In4Au8Bi3Sb (Fmm2)

This crystal was derived from InAu2Bi (Pmmn; itself a constructed crystal) by rearranging the In and Bi atoms into a pattern of space group Pmma, then replacing 25% of the Bi by Sb in an ordered pattern.

r2SCAN: meta-GGA DFT (VASP), gave the structure
PBEsol: plane-wave DFT (VASP), relaxed for itself
PET-OMat-S: machine-learned potential, relaxed for itself
BEEF-vdW: plane-wave DFT (VASP), relaxed for itself

Computing times, on virtual CPUs of a shared Intel Xeon server
Method | k-points | One run
r2SCAN (VASP) | 5×5×5 | 4.1 min on 12 CPUs
PBEsol (VASP) | 5×5×5 | 3.2 min on 4 CPUs
BEEF-vdW (VASP) | 5×5×5 | 2.3 min on 16 CPUs
PET-OMat-S | n/a | under 1 s on 1 CPU
One run is the wall time to compute the 16-atom cell from scratch, at fixed geometry with those k-points, plus any analysis of its bands, orbitals and charges, which differs between methods.

BEEF-vdW is a GGA with nonlocal correlation for dispersion forces, fitted with surface chemistry in mind. The density of states is a broadened average over interpolated bands, and can be 20% or more from the value at the Fermi level itself.

data_In4Au8Bi3Sb
_symmetry_space_group_name_H-M 'Fmm2'
_symmetry_Int_Tables_number 42
_cell_length_a 8.817
_cell_length_b 11.243
_cell_length_c 15.462
_cell_angle_alpha 90
_cell_angle_beta 90
_cell_angle_gamma 90
loop_
_atom_site_label
_atom_site_fract_x
_atom_site_fract_y
_atom_site_fract_z
In1 0.25 0.25 0.4585
Sb1 0 0 0.0429
Bi1 0 0 0.5421
Au1 0.2416 0.1247 0.1234
Au2 0 0.1253 0.3754
Au3 0 0.3765 0.3811
In2 0.2497 0 0.2921
Bi2 0 0.2594 0.2111

Property | Method and value
Formation energy (eV/atom) | r2SCAN gives −0.137, PBEsol gives −0.134, PET-OMat-S gives −0.140, BEEF-vdW gives −0.097
Volume per atom (Å³) | r2SCAN gives 23.95, PBEsol gives 23.36, PET-OMat-S gives 24.74, BEEF-vdW gives 25.89
Bulk modulus (GPa) | PET-OMat-S gives 66
Density of states within 0.4 eV of E_F (states/eV per atom) | r2SCAN gives 0.38, PBEsol gives 0.39, BEEF-vdW gives 0.43

It has no band gap in r2SCAN.

At 0 K, PET-OMat-S finds no imaginary vibration in a supercell of 64 atoms.